Relaxed structures from a DFT study of an O vacancy near the interface of amorphous SiO2 on amorphous InGaZnO4

They can include metastable forms and reference structures, such as a clean host or a free molecule. Learned potentials proposed many of the starting structures, and made any amorphous part.

A periodic cell (Ga20In20O149Si35Zn20, charge +2), relaxed in r2SCAN:
244
Lattice="11 0 0 0 11 0 0 0 26.3236" pbc="T T T"
O 6.941 4.486 0.042
Si 9.305 9.928 0.052
O 7.606 9.96 0.148
O 4.67 10.247 0.141
O 9.831 0.413 0.286
O 6.726 1.816 0.347
O 1.577 7.44 0.515
O 4.678 3.72 0.57
Zn 0.452 5.752 0.581
Ga 6.22 0.083 0.74
O 2.222 2.461 0.716
O 1.968 10.326 0.727
In 5.471 5.786 0.935
O 9.538 5.871 1.042
O 6.724 7.431 1.1
O 9.987 8.953 1.162
Zn 3.088 3.908 1.879
In 8.68 7.46 1.943
Ga 0.95 8.7 1.855
In 1.587 0.932 2.01
O 1.276 4.864 2.14
O 6.037 10.736 2.515
Zn 4.552 9.394 2.647
O 4.373 5.394 2.681
O 10.882 1.892 2.85
O 2.751 8.523 2.829
O 10.972 7.49 3.068
O 0.694 10.232 3.116
O 3.39 0.135 3.189
O 5.881 2.799 3.163
Ga 0.551 3.535 3.2
O 2.34 2.848 3.559
Zn 7.612 2.327 3.721
Zn 3.705 7.012 3.728
O 8.178 8.503 3.66
Ga 5.6 4.527 3.812
O 7.123 5.556 3.861
Zn 7.388 10.193 3.903
Zn 0.836 6.032 3.982
In 5.048 1.048 4.056
Ga 2.244 9.954 4.125
O 8.511 0.79 4.227
O 5.183 8.213 4.233
O 10.591 4.451 4.518
In 10.605 0.65 4.612
In 9.98 8.223 4.782
O 2.497 6.159 4.939
Zn 6.873 7.36 4.893
Ga 2.541 2.223 5.301
In 8.552 4.901 5.333
O 6.176 10.807 5.311
O 1.687 0.588 5.351
O 7.368 3.152 5.546
O 4.818 4.574 5.464
O 2.673 9.074 5.655
O 10.515 9.901 5.746
O 4.261 1.868 5.813
O 8.656 6.912 5.785
O 0.251 7.028 6.048
Zn 5.026 9.24 6.006
O 10.14 1.878 6.29
Ga 3.222 5.028 6.319
O 1.926 3.608 6.406
In 8.003 1.257 6.457
Zn 10.941 3.647 6.529
Ga 1.95 7.573 6.504
Ga 5.682 3.577 6.806
O 6.271 7.924 6.942
O 9.493 4.785 7.271
In 2.018 10.499 7.253
O 3.098 6.459 7.436
Ga 10.067 6.627 7.477
O 8.194 10.515 7.529
O 6.149 1.862 7.566
O 6.67 4.949 7.649
O 4.254 10.138 7.574
Ga 4.545 0.951 7.684
Zn 10.077 9.825 7.655
O 4.072 3.941 7.915
Ga 7.542 8.835 7.922
O 2.768 1.324 8.054
O 1.57 8.626 8.127
O 9.252 8.113 8.223
Zn 10.375 1.645 8.443
O 8.517 2.243 8.448
Ga 2.427 3.071 8.447
Zn 5.701 6.632 8.412
O 0.353 0.006 8.466
Ga 7.986 4.056 8.638
O 0.558 3.258 8.745
O 0.425 6.133 8.725
Ga 6.823 1.488 9.424
In 2.307 6.997 9.399
O 4.367 7.654 9.504
O 5.041 0.735 9.641
O 6.87 9.078 9.63
Ga 10.799 4.702 9.676
In 4.789 9.624 9.803
O 6.644 3.314 9.914
Zn 4.862 4.131 9.897
O 8.968 4.963 9.915
Zn 0.935 9.693 10.028
O 3.135 3.041 10.229
O 6.271 6.092 10.424
O 3.483 5.57 10.574
O 2.855 10.16 10.729
O 7.662 0.706 10.847
O 10.307 10.394 10.836
In 3.136 1.158 11.032
In 8.369 9.654 10.966
O 1.39 8.032 11.07
Ga 7.928 5.867 11.23
O 0.544 5.002 11.328
Ga 4.776 6.745 11.336
O 9.757 2.551 11.4
Zn 2.368 4.282 11.534
O 8.951 7.333 11.661
Ga 10.572 0.94 11.851
In 7.73 2.639 11.86
O 1.268 1.659 11.972
O 4.774 8.536 12.027
O 5.679 2.51 12.32
In 0.15 6.936 12.356
Zn 10.55 3.87 12.613
O 7.604 4.647 12.575
In 2.708 8.952 12.752
O 7.591 9.503 12.886
O 3.588 1.125 13.089
O 4.574 5.744 13.069
O 9.912 0.082 13.405
O 2.195 6.887 13.376
Si 5.103 1.555 13.538
O 2.46 4.19 13.458
Ga 5.762 9.212 13.545
O 10.222 5.532 13.636
Zn 8.517 7.899 13.576
O 5.923 0.153 13.656
O 10.413 8.42 13.676
O 1.365 10.202 13.719
Zn 7.9 0.207 13.855
In 5.964 4.25 13.91
Si 3.122 5.645 13.897
In 1.89 2.073 14.019
O 8.204 2.122 14.024
O 10.84 2.709 14.131
Si 10.836 9.917 14.129
O 6.622 7.74 14.383
O 4.075 9.211 14.505
O 5.111 2.562 14.773
Si 9.459 2.578 14.985
Si 9.759 5.486 15.189
O 8.651 6.682 15.404
O 9.089 4.06 15.536
O 3.435 5.663 15.48
O 6.368 5.306 15.558
Si 6.994 6.748 15.629
O 10.38 10.052 15.691
O 2.071 2.042 15.996
O 0.046 5.723 16.118
Si 4.044 9.691 16.077
O 9.718 1.568 16.215
O 5.387 10.571 16.264
O 7.897 10.777 16.417
O 2.736 10.536 16.468
Si 9.505 0.021 16.64
Si 3.598 5.123 17.009
O 6.638 7.443 17.039
Si 2.459 1.005 17.14
O 4.395 3.741 17.052
O 4.191 8.463 17.102
Si 6.513 0.178 17.226
O 6.314 1.776 17.364
O 2.097 4.957 17.616
Si 0.584 5.522 17.618
Si 4.966 2.521 17.912
Si 5.247 7.513 17.875
O 3.791 1.411 17.991
O 4.459 6.113 17.966
O 1.271 0.895 18.233
O 9.905 10.755 18.17
O 0.563 6.992 18.301
O 10.59 4.541 18.449
O 6.478 10.53 18.715
Si 10.908 0.691 19.043
O 10.073 2.06 19.264
O 5.719 8.085 19.328
O 5.373 3.076 19.39
O 2.594 8.136 19.601
Si 10.343 3.573 19.715
Si 1.166 7.377 19.733
Si 5.867 9.612 19.892
O 4.347 9.985 20.342
O 3.123 3.949 20.427
O 0.23 0.017 20.469
O 0.168 8.371 20.531
Si 4.711 3.836 20.629
O 1.402 6.027 20.587
O 0.646 3.521 20.659
O 9.112 4.107 20.658
O 5.231 5.364 20.817
Si 3.323 8.852 20.863
Si 1.788 4.549 21.076
Si 0.597 9.718 21.337
O 6.728 9.773 21.254
O 4.031 7.671 21.747
O 2.172 9.607 21.716
O 5.007 3.019 22
Si 4.991 6.405 22.024
Si 8.844 3.931 22.234
O 6.463 6.948 22.376
O 7.6 2.952 22.522
O 1.934 4.648 22.689
O 10.807 9.802 22.734
O 8.884 7.986 22.756
Si 6.725 10.337 22.785
O 6.068 0.814 22.9
Si 6.137 2.413 22.961
O 10.195 3.422 22.97
O 8.519 5.356 23.003
Si 7.84 6.835 23.151
O 8.302 10.546 23.172
O 4.388 5.547 23.299
Si 9.413 9.394 23.379
O 6.016 9.356 23.843
Si 2.959 5.003 23.866
O 5.836 2.903 24.495
Si 10.626 3.484 24.525
O 0.76 2.377 24.833
O 3.039 3.631 24.764
O 2.395 6.251 24.752
O 7.566 6.887 24.771
O 2.857 9.003 25.047
O 9.637 9.209 24.971
O 2.962 0.852 25.119
O 10.901 4.978 25.126
O 9.188 3.209 25.297
Si 2.282 2.333 25.405
In 8.716 5.296 25.587
In 6.197 8.389 25.593
Si 2.778 7.501 25.702
Si 3.101 10.396 25.872
Si 5.969 3.197 26.067
Zn 8.656 1.724 26.204
O 4.336 7.234 26.201

A periodic cell (Ga20In20O149Si35Zn20, charge +1, net moment 1 μB), relaxed in r2SCAN:
244
Lattice="11 0 0 0 11 0 0 0 26.3236" pbc="T T T"
Si 9.315 10.03 0.074
O 4.704 10.219 0.121
O 7.649 10.036 0.161
O 6.641 1.83 0.373
O 9.884 0.513 0.451
Zn 0.493 5.695 0.532
O 1.605 7.409 0.516
O 4.616 3.724 0.579
O 2.078 2.345 0.706
O 1.968 10.26 0.692
Ga 6.214 0.107 0.777
Zn 8.727 2.082 0.76
In 5.495 5.77 0.984
O 9.585 5.918 0.984
O 6.735 7.438 1.132
O 10.021 9.002 1.115
In 0.792 0.793 1.441
Zn 3.137 3.707 1.904
In 8.723 7.506 1.884
Ga 1.031 8.658 1.875
O 1.343 4.861 2.095
O 6.103 10.674 2.526
O 10.792 2.008 2.796
O 4.477 5.428 2.757
Zn 4.582 9.421 2.788
O 2.739 8.526 2.858
O 10.972 7.507 3.05
O 0.649 10.293 3.034
Zn 7.729 2.699 3.091
O 5.71 2.68 3.154
Ga 0.646 3.548 3.196
O 3.591 0.033 3.431
O 7.421 4.758 3.412
O 2.394 3 3.646
O 8.177 8.597 3.564
Zn 3.702 6.995 3.732
Ga 5.63 4.388 3.827
Zn 7.602 10.382 3.796
Zn 0.881 6.037 3.872
O 8.419 1.118 4.108
Ga 2.193 10.091 4.087
In 5.213 1.014 4.194
O 5.156 8.202 4.35
O 10.691 4.473 4.521
In 10.515 0.77 4.559
In 9.922 8.203 4.748
O 2.451 6.202 4.963
Zn 6.867 7.594 4.954
In 8.595 4.773 5.213
O 1.569 0.644 5.346
Ga 2.565 2.202 5.278
O 6.394 10.769 5.385
O 4.877 4.672 5.484
O 8.492 6.797 5.464
O 2.447 9.134 5.638
O 10.057 10.028 5.604
O 7.242 3.234 5.707
O 4.234 1.808 5.894
Zn 5.074 9.316 6.046
O 0.151 7.12 6.095
O 10.081 1.983 6.249
In 7.919 1.303 6.347
Ga 3.236 5.044 6.307
O 1.964 3.594 6.441
Zn 10.976 3.722 6.511
Ga 1.897 7.588 6.486
Ga 5.738 3.656 6.853
O 6.309 8.021 6.996
O 9.487 4.864 7.234
In 2.031 10.529 7.253
O 3.012 6.462 7.436
O 6.132 1.884 7.623
Ga 10.096 6.639 7.566
Zn 9.996 9.939 7.551
O 4.232 10.169 7.554
Ga 4.537 0.986 7.738
O 6.638 5.037 7.792
O 8.114 10.715 7.756
O 4.088 3.972 7.92
Ga 7.525 8.976 7.973
O 9.223 8.179 8.072
O 2.761 1.31 8.2
O 1.577 8.657 8.182
Zn 10.364 1.694 8.335
O 0.313 0.037 8.367
O 8.538 2.316 8.447
Ga 2.438 3.1 8.43
Zn 5.781 6.697 8.483
Ga 7.997 4.098 8.647
O 0.564 3.288 8.741
O 0.41 6.165 8.811
Ga 6.928 1.454 9.365
In 2.335 7.013 9.407
O 4.392 7.668 9.504
O 5.086 0.706 9.681
Ga 10.807 4.687 9.719
O 6.886 9.032 9.703
O 6.673 3.295 9.936
Zn 4.901 4.14 9.877
O 8.982 5.004 9.929
In 4.801 9.627 9.852
Zn 0.938 9.66 9.958
O 3.159 3.079 10.228
O 6.286 6.109 10.505
O 3.495 5.598 10.595
O 2.846 10.159 10.732
O 10.342 10.39 10.793
O 7.706 0.711 10.864
In 3.14 1.168 10.961
In 8.403 9.662 10.982
O 1.405 8.034 11.095
Ga 7.948 5.878 11.271
O 9.77 2.581 11.402
O 0.56 4.994 11.363
Ga 4.78 6.743 11.382
Zn 2.395 4.292 11.542
O 8.985 7.341 11.687
Ga 10.577 0.951 11.79
In 7.731 2.668 11.82
O 1.273 1.661 11.936
O 4.764 8.541 12.046
O 5.699 2.536 12.352
In 0.168 6.933 12.371
Zn 10.564 3.868 12.643
O 7.637 4.652 12.612
In 2.69 8.975 12.741
O 7.593 9.494 12.891
O 3.595 1.128 13.038
O 4.573 5.739 13.105
O 9.916 0.085 13.351
O 2.198 6.893 13.402
Si 5.095 1.553 13.532
O 2.455 4.187 13.468
O 5.914 0.148 13.647
Zn 8.532 7.909 13.596
Ga 5.755 9.215 13.556
O 10.239 5.536 13.664
O 10.432 8.434 13.686
O 1.369 10.24 13.742
Zn 7.897 0.23 13.761
In 5.968 4.224 13.915
Si 3.112 5.64 13.915
In 1.887 2.036 13.977
O 8.2 2.118 14.014
Si 10.833 9.943 14.116
O 10.84 2.696 14.154
O 6.618 7.744 14.391
O 4.062 9.217 14.515
O 5.091 2.538 14.786
Si 9.444 2.569 14.984
Si 9.744 5.474 15.203
O 8.641 6.678 15.413
O 9.06 4.051 15.528
O 3.406 5.655 15.504
O 6.357 5.299 15.557
Si 6.981 6.74 15.628
O 10.351 10.082 15.671
O 2.12 2.037 15.949
Si 4.029 9.687 16.087
O 9.681 1.576 16.233
O 0.013 5.679 16.162
O 5.369 10.571 16.278
O 2.719 10.524 16.494
O 7.881 10.757 16.475
Si 9.484 0.026 16.651
Si 3.575 5.104 17.024
O 6.618 7.424 17.042
Si 2.458 1.016 17.118
O 4.392 3.734 17.064
O 4.177 8.454 17.11
Si 6.493 0.168 17.251
O 6.304 1.768 17.393
O 2.077 4.918 17.639
Si 0.563 5.481 17.655
Si 4.954 2.513 17.928
Si 5.227 7.494 17.877
O 3.776 1.407 17.998
O 4.433 6.1 17.98
O 1.241 0.976 18.181
O 9.925 10.751 18.171
O 0.554 6.964 18.313
O 10.581 4.515 18.521
O 6.432 10.518 18.738
Si 10.919 0.703 19.034
O 10.046 2.039 19.316
O 5.705 8.054 19.331
O 5.342 3.068 19.411
O 2.594 8.04 19.649
Si 10.324 3.545 19.788
Si 1.131 7.346 19.754
Si 5.835 9.578 19.903
O 0.331 0.018 20.429
O 3.096 4.024 20.392
O 4.312 9.929 20.354
O 0.146 8.387 20.503
Si 4.671 3.826 20.647
O 1.28 6.003 20.634
O 0.632 3.474 20.728
O 9.1 4.08 20.738
O 5.266 5.32 20.881
Si 3.323 8.776 20.9
Si 1.756 4.543 21.102
Si 0.613 9.714 21.317
O 6.691 9.722 21.262
O 2.168 9.53 21.747
O 4.058 7.619 21.791
O 4.877 2.96 22.004
Si 5.021 6.356 22.094
Si 8.779 3.906 22.309
O 7.451 3.033 22.544
O 6.489 6.901 22.458
O 1.941 4.63 22.7
O 10.798 9.846 22.687
O 8.902 8.011 22.84
Si 6.712 10.329 22.778
O 6.02 0.791 22.857
Si 6.026 2.389 22.973
O 10.048 3.269 23.082
O 8.56 5.356 23.083
O 8.293 10.585 23.083
Si 7.873 6.844 23.24
O 4.391 5.492 23.35
Si 9.413 9.47 23.367
Si 2.946 4.963 23.899
O 6.069 9.342 23.869
O 5.682 2.834 24.502
Si 10.542 3.314 24.625
O 0.722 2.219 24.817
O 2.971 3.585 24.785
O 2.386 6.22 24.768
O 7.62 6.903 24.853
O 2.904 8.962 25.038
O 9.702 9.448 24.954
O 2.975 0.808 25.11
O 10.9 4.825 25.141
Si 2.245 2.264 25.4
O 9.176 3.054 25.508
In 8.711 5.203 25.614
In 6.202 8.405 25.647
Si 2.809 7.468 25.711
Si 3.139 10.357 25.87
Si 5.893 3.163 26.061
O 4.363 7.191 26.198
O 6.858 4.479 26.27

A periodic cell (Ga20In20O149Si35Zn20, charge +2), relaxed in HSE06:
244
Lattice="11 0 0 0 11 0 0 0 26.3236" pbc="T T T"
O 4.427 7.452 0.005
Si 9.481 9.849 0.028
Zn 0.943 5.767 0.057
O 10.287 0.182 0.235
O 7.81 10.014 0.192
O 6.682 1.952 0.536
O 2.399 2.462 0.534
O 4.702 3.899 0.513
O 1.621 7.676 0.453
Ga 6.398 0.199 0.579
O 2.796 10.587 0.779
In 5.516 5.843 0.912
O 6.961 7.315 1.032
Zn 9.548 1.697 1.058
O 10.002 8.716 1.109
O 9.6 5.459 1.368
O 1.375 4.951 1.737
Zn 3.11 3.989 1.809
Ga 0.794 8.603 1.94
In 1.83 1.146 1.987
In 8.763 7.256 2.101
Zn 4.061 9.736 2.099
O 5.782 10.721 2.26
O 10.971 2.369 2.406
Ga 10.796 4.264 2.374
O 4.443 5.563 2.681
O 8.701 0.946 2.806
O 2.558 8.568 2.873
O 0.691 10.438 2.888
O 5.957 3.026 3.167
O 10.838 7.55 3.216
O 2.903 2.665 3.281
O 3.337 0.099 3.356
Zn 7.415 10.38 3.358
O 8.08 8.603 3.602
Zn 7.607 2.246 3.709
Zn 3.662 7.104 3.696
In 4.936 1.315 3.753
Ga 5.602 4.678 3.875
O 7.16 5.665 3.911
In 10.404 0.924 4.123
O 10.306 4.766 4.089
Ga 2.086 10.001 4.091
Zn 0.635 6.115 4.381
O 5.069 8.165 4.531
O 6.734 0.65 4.729
In 9.788 8.418 4.826
O 2.409 6.28 4.899
Zn 6.819 7.407 4.892
O 1.323 0.978 5.141
Ga 2.475 2.432 5.056
In 8.595 4.873 5.334
O 9.47 2.215 5.492
O 4.679 4.717 5.487
O 10.288 10.239 5.529
O 4.115 1.735 5.66
O 7.082 3.41 5.732
O 8.616 6.983 5.807
O 2.352 9.402 5.782
O 0.134 7.296 6.12
Zn 4.727 8.874 6.221
O 1.93 3.675 6.291
Ga 3.041 5.208 6.277
In 7.682 1.456 6.463
Ga 5.551 3.774 6.845
Ga 1.705 7.95 6.766
In 1.353 10.945 7.03
O 6.22 7.844 7.111
Zn 10.364 2.718 7.195
Ga 4.348 0.881 7.291
O 9.328 4.955 7.377
Zn 9.709 10.158 7.433
O 7.814 10.653 7.446
O 2.831 6.677 7.454
Ga 9.862 6.795 7.454
O 4.554 10.119 7.623
O 5.85 1.906 7.698
O 3.914 4.077 7.919
O 6.445 4.997 7.938
O 10.688 0.744 8
O 2.667 1.261 7.981
Ga 7.361 8.959 7.961
O 8.568 2.466 8.22
O 9.15 8.387 8.172
O 1.295 9.151 8.192
Ga 2.339 3.07 8.293
Ga 7.925 4.159 8.628
Zn 5.75 6.697 8.633
O 0.535 3.413 8.651
O 0.269 6.407 8.793
Zn 9.564 1.288 9.537
Ga 6.414 1.481 9.487
Ga 10.751 4.828 9.54
In 2.281 6.847 9.499
O 4.262 7.626 9.603
O 6.796 9.082 9.716
Zn 4.77 4.08 9.795
In 4.675 9.597 9.801
O 4.906 0.623 10.029
O 6.588 3.271 9.975
O 8.942 4.854 10.027
O 3.053 2.949 10.145
Zn 0.957 9.545 10.096
O 7.813 0.746 10.454
O 3.511 5.494 10.636
O 6.326 6.193 10.578
O 10.333 10.51 10.709
In 8.377 9.593 10.928
O 2.764 10.1 10.87
In 3.128 1.115 11.089
O 1.396 7.909 11.123
O 0.531 4.949 11.248
Ga 7.966 5.838 11.31
O 9.783 2.316 11.367
Ga 4.776 6.684 11.438
Zn 2.334 4.162 11.484
O 9.026 7.296 11.696
In 7.75 2.599 11.809
Ga 10.707 0.826 12.076
O 1.321 1.65 12.077
O 4.764 8.46 12.105
O 5.777 2.379 12.351
In 0.194 6.824 12.419
Zn 10.611 3.771 12.523
O 7.657 4.557 12.604
In 2.747 8.886 12.807
O 7.628 9.496 12.837
O 3.626 1.115 13.148
O 4.611 5.655 13.12
O 2.469 4.141 13.434
O 2.243 6.817 13.413
O 9.945 10.891 13.465
Si 5.158 1.48 13.573
Zn 8.568 7.898 13.577
Ga 5.79 9.148 13.554
O 5.951 0.069 13.708
O 10.303 5.399 13.657
O 10.473 8.287 13.783
O 1.388 10.093 13.768
In 6.03 4.181 13.936
Si 3.155 5.566 13.923
Zn 7.913 0.107 14.005
O 8.277 2.01 13.97
In 1.989 2.114 14.099
O 10.862 2.595 14.05
Si 10.894 9.776 14.24
O 6.737 7.734 14.405
O 4.132 9.144 14.549
O 5.184 2.512 14.786
Si 9.504 2.489 14.945
Si 9.81 5.375 15.205
O 8.717 6.578 15.406
O 9.111 3.953 15.503
O 6.402 5.285 15.541
O 3.453 5.535 15.502
Si 7.074 6.698 15.635
O 10.437 9.959 15.789
O 2.093 1.98 16.061
Si 4.12 9.642 16.108
O 9.811 1.5 16.175
O 0.067 5.559 16.176
O 5.446 10.549 16.278
O 7.956 10.782 16.38
O 2.807 10.48 16.474
Si 9.568 10.987 16.684
Si 3.646 5.049 17.047
O 6.722 7.38 17.042
O 4.452 3.674 17.115
O 4.294 8.423 17.128
Si 6.575 0.144 17.239
Si 2.513 0.925 17.178
O 6.356 1.731 17.436
O 2.149 4.887 17.654
Si 0.64 5.468 17.678
Si 5.335 7.449 17.885
O 3.834 1.34 18.026
Si 5.001 2.457 17.997
O 4.524 6.064 17.954
O 0.677 6.997 18.219
O 9.908 10.782 18.23
O 1.332 0.746 18.254
O 10.669 4.565 18.614
O 6.609 10.434 18.68
Si 10.983 0.65 19.102
O 10.261 2.07 19.304
O 5.835 8.007 19.325
O 5.359 2.985 19.486
O 2.729 8.096 19.562
Si 1.279 7.383 19.656
Si 10.415 3.56 19.859
Si 5.999 9.539 19.874
O 4.484 9.931 20.302
O 0.294 8.382 20.449
O 3.115 3.891 20.505
O 1.472 6.013 20.466
O 0.301 10.989 20.528
Si 4.694 3.718 20.746
O 9.12 3.937 20.763
Si 3.465 8.798 20.829
O 0.638 3.591 20.906
O 5.26 5.224 20.948
Si 1.836 4.615 21.138
O 6.881 9.729 21.195
Si 0.731 9.669 21.339
O 4.198 7.633 21.707
O 2.314 9.56 21.669
O 4.896 2.837 22.089
Si 5.135 6.368 22.077
Si 8.796 3.8 22.336
O 6.633 6.816 22.396
O 7.438 2.982 22.526
O 2.03 4.959 22.702
O 9.033 7.895 22.716
Si 6.934 10.261 22.735
O 10.997 9.654 22.759
O 6.183 0.687 22.924
Si 6.081 2.287 23.037
O 8.658 5.268 23.021
O 8.521 10.501 23.023
O 9.941 3.098 23.235
Si 8.014 6.747 23.192
Si 9.555 9.305 23.339
O 4.5 5.663 23.424
O 6.373 9.159 23.747
Si 3.061 5.114 23.907
O 5.78 2.744 24.565
O 0.885 2.328 24.729
Si 10.583 3.26 24.707
O 3.094 3.69 24.658
O 3.136 0.92 24.839
O 7.825 6.813 24.817
O 2.507 6.292 24.945
O 9.687 9.113 24.932
O 10.846 4.88 25.037
O 2.982 9.121 24.955
Si 2.411 2.336 25.251
In 6.521 8.423 25.603
Si 3.482 10.539 25.629
Si 2.912 7.699 25.747
In 8.819 5.14 25.765
O 9.475 2.984 25.881
O 5.098 10.344 25.904
Si 5.993 3.205 26.1
O 6.941 4.534 26.225

A periodic cell (Ga20In20O149Si35Zn20, charge +1, net moment 1 μB), relaxed in HSE06:
244
Lattice="11 0 0 0 11 0 0 0 26.3236" pbc="T T T"
O 6.786 4.503 0.006
O 7.542 10.073 0.048
Si 9.206 10.001 0.068
O 4.631 10.255 0.088
O 9.815 0.481 0.429
O 6.574 1.846 0.361
O 1.587 7.414 0.523
Zn 8.634 2.024 0.608
O 4.539 3.708 0.571
Zn 0.383 5.745 0.614
Ga 6.141 0.111 0.733
O 1.98 2.32 0.702
O 1.92 10.252 0.689
In 5.374 5.799 0.947
O 9.46 5.902 1.064
O 6.619 7.47 1.091
O 9.783 9 1.175
In 0.712 0.755 1.444
Zn 3.04 3.735 1.885
In 8.558 7.495 1.906
Ga 1.187 8.631 1.953
O 1.27 4.826 2.098
O 6.173 10.744 2.505
O 4.448 5.398 2.733
O 10.773 1.953 2.859
O 2.858 8.545 2.865
Zn 4.69 9.439 2.866
O 0.73 10.266 3.034
Zn 7.872 2.31 3.126
O 0.092 7.5 3.051
O 5.99 2.804 3.204
Ga 0.6 3.52 3.215
O 3.668 0.071 3.403
O 2.363 2.997 3.645
O 8.201 8.477 3.68
Ga 5.686 4.509 3.849
Zn 3.777 7.008 3.769
O 7.182 5.572 3.886
Zn 7.528 10.232 3.897
Zn 0.899 6.012 3.981
In 5.247 1.112 4.148
Ga 2.282 10.134 4.098
O 8.524 0.886 4.221
O 5.241 8.196 4.349
O 10.647 4.458 4.53
In 10.607 0.704 4.634
In 10.035 8.19 4.726
O 2.534 6.187 4.966
Zn 6.944 7.337 4.952
O 1.662 0.653 5.336
Ga 2.599 2.243 5.29
In 8.601 4.847 5.312
O 6.328 10.817 5.359
O 4.851 4.594 5.485
O 7.328 3.219 5.641
O 2.561 9.149 5.631
O 10.404 9.926 5.652
O 8.745 6.868 5.774
O 4.287 1.859 5.85
Zn 5.143 9.287 6.041
O 0.287 7.078 6.056
O 10.139 1.926 6.29
Ga 3.259 5.041 6.336
In 7.975 1.309 6.384
O 1.975 3.611 6.442
Zn 10.988 3.679 6.543
Ga 1.986 7.611 6.492
Ga 5.76 3.626 6.82
O 6.357 7.961 6.988
In 2.05 10.522 7.24
O 9.519 4.803 7.288
O 3.096 6.478 7.444
Ga 10.07 6.657 7.441
O 6.16 1.883 7.598
Zn 10.081 9.879 7.571
O 4.285 10.166 7.558
O 8.213 10.619 7.58
Ga 4.561 0.987 7.689
O 6.671 4.995 7.748
O 4.099 3.946 7.931
Ga 7.596 8.921 7.94
O 2.785 1.319 8.086
O 9.289 8.166 8.19
O 1.639 8.662 8.161
O 0.365 0.019 8.416
Zn 10.38 1.665 8.398
Ga 2.447 3.076 8.438
O 8.529 2.275 8.454
Zn 5.787 6.688 8.471
Ga 8.02 4.074 8.644
O 0.428 6.18 8.729
O 0.581 3.281 8.752
Ga 6.865 1.502 9.399
In 2.334 7.013 9.393
O 4.394 7.677 9.527
O 6.891 9.111 9.64
O 5.067 0.735 9.654
Ga 10.821 4.737 9.657
In 4.793 9.647 9.771
O 6.669 3.318 9.941
Zn 4.878 4.124 9.861
O 8.993 4.954 9.943
Zn 0.952 9.676 9.988
O 3.144 3.038 10.236
O 6.31 6.143 10.478
O 3.513 5.588 10.571
O 2.88 10.169 10.741
O 7.683 0.732 10.847
O 10.329 10.395 10.822
In 8.382 9.707 10.949
In 3.162 1.16 11.034
O 1.412 8.025 11.088
O 0.557 5.005 11.325
Ga 7.959 5.861 11.251
O 9.78 2.531 11.438
Ga 4.791 6.754 11.35
Zn 2.389 4.306 11.518
O 8.998 7.305 11.689
In 7.752 2.66 11.836
Ga 10.601 0.925 11.855
O 1.296 1.626 11.994
O 4.76 8.519 12.073
O 5.726 2.51 12.353
In 0.157 6.929 12.357
Zn 10.582 3.859 12.618
O 7.622 4.642 12.59
In 2.707 8.935 12.749
O 7.585 9.495 12.846
O 3.619 1.157 13.089
O 4.578 5.729 13.088
O 9.939 0.051 13.398
O 2.205 6.876 13.387
O 2.469 4.186 13.451
Si 5.134 1.558 13.554
Zn 8.527 7.91 13.565
Ga 5.761 9.212 13.555
O 5.934 0.145 13.675
O 10.255 5.514 13.656
O 10.424 8.399 13.698
Zn 7.916 0.207 13.778
O 1.378 10.156 13.755
In 5.981 4.245 13.904
Si 3.126 5.635 13.903
In 1.917 2.087 14.009
O 8.236 2.099 14.008
Si 10.846 9.893 14.144
O 10.864 2.696 14.151
O 6.664 7.785 14.426
O 4.083 9.222 14.529
O 5.149 2.563 14.787
Si 9.473 2.552 14.979
Si 9.76 5.456 15.193
O 8.661 6.652 15.414
O 9.086 4.03 15.527
O 6.358 5.325 15.535
O 3.41 5.643 15.492
Si 7.013 6.747 15.638
O 10.346 10.034 15.695
O 2.112 2.005 15.974
Si 4.051 9.69 16.096
O 9.712 1.546 16.215
O 0.027 5.673 16.151
O 5.371 10.598 16.292
O 2.735 10.506 16.521
O 7.883 10.773 16.497
Si 9.492 0.007 16.655
Si 3.58 5.116 17.018
Si 2.461 0.993 17.143
O 4.375 3.735 17.071
O 6.659 7.406 17.065
O 4.223 8.456 17.108
Si 6.494 0.184 17.268
O 6.299 1.781 17.423
O 2.083 4.957 17.639
Si 0.56 5.49 17.647
Si 4.941 2.521 17.941
Si 5.26 7.49 17.879
O 3.774 1.408 18.014
O 4.451 6.105 17.965
O 1.255 0.935 18.216
O 9.928 10.738 18.175
O 0.515 6.965 18.316
O 10.582 4.51 18.498
O 6.42 10.525 18.747
Si 10.913 0.69 19.041
O 10.046 2.034 19.285
O 5.716 8.059 19.336
O 5.312 3.083 19.422
O 2.549 8.054 19.64
Si 10.304 3.541 19.757
Si 1.095 7.35 19.753
Si 5.82 9.584 19.904
O 4.292 9.915 20.348
O 3.063 4.021 20.419
O 0.279 0.017 20.453
O 0.114 8.383 20.513
O 1.259 6.007 20.628
O 0.596 3.48 20.715
Si 4.638 3.827 20.659
O 9.065 4.064 20.691
O 5.228 5.32 20.895
Si 3.285 8.781 20.889
Si 1.714 4.545 21.1
Si 0.576 9.709 21.327
O 6.671 9.761 21.26
O 2.136 9.541 21.736
O 4 7.615 21.778
O 4.853 2.957 22.008
Si 4.958 6.358 22.096
Si 8.739 3.925 22.261
O 7.428 3.034 22.517
O 6.413 6.917 22.483
O 1.867 4.626 22.701
O 10.766 9.821 22.702
O 8.843 8.016 22.835
Si 6.686 10.346 22.779
O 6.009 0.81 22.894
Si 6.01 2.408 22.975
O 8.5 5.375 23.001
O 10.013 3.328 23.056
O 8.264 10.579 23.109
Si 7.821 6.841 23.216
O 4.31 5.495 23.341
Si 9.377 9.456 23.38
O 6.009 9.352 23.838
Si 2.868 4.97 23.893
O 5.674 2.89 24.496
Si 10.469 3.378 24.604
O 2.301 6.238 24.738
O 0.633 2.277 24.814
O 2.89 3.6 24.796
O 7.577 6.882 24.834
O 2.832 8.979 25.018
O 9.659 9.411 24.968
O 2.868 0.818 25.094
O 10.788 4.877 25.175
Si 2.153 2.277 25.4
O 9.085 3.1 25.455
In 6.142 8.406 25.59
In 8.637 5.23 25.654
Si 2.743 7.481 25.672
Si 3.067 10.373 25.853
Si 5.831 3.188 26.066
O 4.304 7.192 26.117
